Relaxed surfaces of PbSc2Te4 (Pnma)

Miller indices refer to the conventional cell with roughly a = 13.2 Å, b = 4.2 Å, c = 15.5 Å. A slab's termination, or an adsorbate's site, needn't be the most stable one. Unless it was free, the lattice is the bulk crystal's, which may come from another functional.

A (100) slab (4 Pb, 8 Sc and 16 Te atoms), relaxed in r2SCAN:
28
Lattice="4.2086 0 0 0 15.341 0 0 0 28.0626" pbc="T T F"
Pb 3.156 14.909 7.218
Te 3.156 2.383 7.958
Te 3.156 7.076 8.995
Te 1.052 14.075 9.212
Sc 1.052 1.624 9.835
Sc 1.052 8.853 9.849
Te 3.156 10.842 10.099
Te 1.052 4.191 11.216
Sc 3.156 13.289 11.48
Sc 3.156 6.135 11.703
Te 3.156 0.853 11.816
Te 1.052 7.989 12.503
Te 1.052 12.736 13.385
Pb 1.052 2.508 13.842
Pb 3.156 10.179 14.22
Te 3.156 5.066 14.678
Te 3.156 0.319 15.559
Te 1.052 8.524 16.247
Sc 1.052 13.806 16.359
Sc 1.052 5.619 16.582
Te 3.156 11.862 16.847
Te 1.052 3.172 17.963
Sc 3.156 1.183 18.213
Sc 3.156 9.294 18.227
Te 3.156 6.405 18.85
Te 1.052 14.747 19.067
Te 1.052 10.054 20.105
Pb 1.052 7.239 20.845

A (001) slab (4 Pb, 8 Sc and 16 Te atoms), relaxed in r2SCAN:
28
Lattice="4.2086 0 0 0 13.4476 0 0 0 32.2466" pbc="T T F"
Pb 1.052 9.983 7.997
Te 1.052 7.271 8.921
Te 3.156 10.807 10.084
Sc 3.156 7.761 10.943
Sc 1.052 12.874 10.886
Te 3.156 1.284 11.095
Te 3.156 5.055 11.729
Te 1.052 8.422 12.877
Te 1.052 12.151 13.518
Sc 1.052 5.63 13.593
Sc 3.156 0.695 13.998
Te 1.052 2.721 14.604
Pb 3.156 10.001 15.239
Te 3.156 6.201 15.606
Te 3.156 12.925 16.641
Pb 3.156 3.277 17.008
Te 1.052 9.445 17.642
Sc 3.156 7.418 18.248
Te 1.052 5.427 18.728
Sc 1.052 12.354 18.653
Te 1.052 1.699 19.37
Te 3.156 11.779 20.518
Te 3.156 8.007 21.151
Sc 3.156 1.037 21.304
Sc 1.052 6.151 21.361
Te 3.156 4.083 22.163
Te 1.052 0.547 23.326
Pb 1.052 3.259 24.249
